Relaxed structures: P42/mnm CrO2(100) on Fm-3m TiC(100)

3 cells of CrO2(100) on 4 of TiC(100), with [010] along [001]; the film is strained by −1.0% and −1.8% in the plane and +1.6% along its normal. The learned potential PET-MAD placed the film on the substrate, for up to three pairs of terminations. DFT then relaxed up to 6 Å on each side of the interface, with the rest of the substrate held and the rest of the film rigid, and the same atoms of each slab alone.

The interface (24 C, 18 Cr, 36 O and 24 Ti atoms), relaxed in r2SCAN+rVV10:
102
Lattice="3.0589 3.0589 0 -6.1178 6.1178 0 0 0 40.32" pbc="T T F"
C -0.001 3.059 7.252
C 3.058 3.059 7.252
C -3.06 6.118 7.252
C -0.001 6.118 7.252
Ti 1.528 1.53 7.352
Ti -1.531 4.589 7.352
Ti 1.528 4.589 7.352
Ti -1.531 7.648 7.352
Ti -0.001 0.002 9.441
C 1.528 1.529 9.425
Ti -3.06 3.061 9.441
Ti -0.001 3.061 9.441
C -1.531 4.588 9.425
C 1.528 4.588 9.425
Ti -3.06 6.12 9.441
C -1.531 7.647 9.425
Ti -1.53 1.532 11.586
Ti 1.528 1.532 11.586
C 0 3.058 11.578
C 3.058 3.058 11.578
Ti -4.589 4.591 11.586
Ti -1.53 4.591 11.586
C -3.059 6.117 11.578
C 0 6.117 11.578
Ti 0.001 0.003 13.73
C -1.533 1.536 13.744
C 1.526 1.528 13.735
Ti -3.058 3.06 13.749
C -4.584 4.587 13.745
C -1.534 4.585 13.747
Ti -0.008 3.064 13.766
Ti -3.056 6.112 13.765
Ti 1.533 1.535 15.874
C -0.003 3.074 15.891
C 3.058 3.059 15.885
Ti -1.529 4.593 15.944
Ti 1.51 4.603 15.92
C -3.044 6.114 15.888
C -0.013 6.108 15.94
Ti -1.516 7.629 15.918
Ti 0.014 0.015 17.905
C -4.609 7.625 17.953
C -1.481 1.546 18.051
C -1.605 4.513 18.066
C -4.577 4.637 18.055
Ti -0.02 6.097 18.12
Ti 0.055 3.009 18.245
Ti -3.11 6.176 18.259
O -0.598 5.503 20.035
O 0.67 2.918 20.128
O -3.19 6.75 20.136
Cr -3.831 8.382 21.107
Cr 0.372 4.439 21.285
Cr -1.653 6.462 21.286
O 2.031 4.052 21.844
O -2.039 8.123 21.838
O -0.026 6.068 22.18
O -0.557 3.533 22.475
O -2.559 5.533 22.476
O -4.635 7.57 22.494
Cr -0.139 1.867 23.4
Cr -4.225 5.951 23.398
Cr -2.168 3.923 23.479
O -5.874 6.336 24.21
O -1.756 2.265 24.263
O -3.825 4.334 24.264
O 0.777 2.787 24.747
O -1.255 4.834 24.774
O -3.307 6.864 24.751
Cr 0.376 4.416 25.647
Cr -1.673 6.467 25.648
Cr -3.715 8.492 25.626
O 2.001 4.012 26.504
O -0.038 6.051 26.504
O -2.078 8.091 26.504
O -0.548 3.502 26.975
O -2.587 5.542 26.975
O -4.627 7.581 26.975
Cr -0.132 1.879 27.858
Cr -2.172 3.918 27.858
Cr -4.211 5.957 27.858
O -1.756 2.295 28.742
O -3.795 4.334 28.742
O -5.834 6.373 28.742
O 0.793 2.804 29.213
O -1.246 4.844 29.213
O -3.285 6.883 29.213
Cr 0.378 4.428 30.096
Cr -1.662 6.467 30.096
Cr -3.701 8.506 30.096
O 2.001 4.012 30.98
O -0.038 6.051 30.98
O -2.078 8.091 30.98
O -0.548 3.502 31.451
O -2.587 5.542 31.451
O -4.627 7.581 31.451
Cr -0.132 1.879 32.334
Cr -2.172 3.918 32.334
Cr -4.211 5.957 32.334
O -1.756 2.295 33.217
O -3.795 4.334 33.217
O -5.834 6.373 33.217

The strained slab of P42/mnm CrO2(100) alone (18 Cr and 36 O atoms), relaxed in r2SCAN+rVV10:
54
Lattice="3.0589 3.0589 0 -6.1178 6.1178 0 0 0 26.88" pbc="T T F"
O 1.474 3.03 6.977
O -0.568 5.068 6.976
O -2.606 7.105 6.976
Cr 0.844 4.437 7.913
Cr -1.201 6.472 7.907
Cr -3.236 8.517 7.912
O -0.412 1.143 8.608
O -2.451 3.183 8.604
O -4.489 5.222 8.604
O 0.046 3.641 9.259
O -1.993 5.68 9.261
O -4.032 7.719 9.259
Cr 0.39 1.945 10.113
Cr -1.651 3.982 10.11
Cr -3.691 6.021 10.11
O -1.262 2.33 10.917
O -3.303 4.369 10.915
O -5.342 6.41 10.917
O 1.288 2.844 11.486
O -0.752 4.883 11.485
O -2.79 6.921 11.485
Cr 0.889 4.484 12.342
Cr -1.15 6.523 12.341
Cr -3.189 8.562 12.342
O -0.533 1.022 13.204
O -2.572 3.062 13.204
O -4.611 5.101 13.204
O -0.023 3.571 13.675
O -2.062 5.611 13.675
O -4.101 7.65 13.675
Cr 0.393 1.948 14.559
Cr -1.646 3.987 14.559
Cr -3.686 6.027 14.559
O -1.23 2.364 15.442
O -3.27 4.403 15.442
O -5.309 6.442 15.442
O 1.319 2.874 15.913
O -0.721 4.913 15.913
O -2.76 6.952 15.913
Cr 0.903 4.497 16.797
Cr -1.137 6.536 16.797
Cr -3.176 8.576 16.797
O -0.533 1.022 17.68
O -2.572 3.062 17.68
O -4.611 5.101 17.68
O -0.023 3.571 18.151
O -2.062 5.611 18.151
O -4.101 7.65 18.151
Cr 0.393 1.948 19.034
Cr -1.646 3.987 19.034
Cr -3.686 6.027 19.034
O -1.23 2.364 19.918
O -3.27 4.403 19.918
O -5.309 6.442 19.918
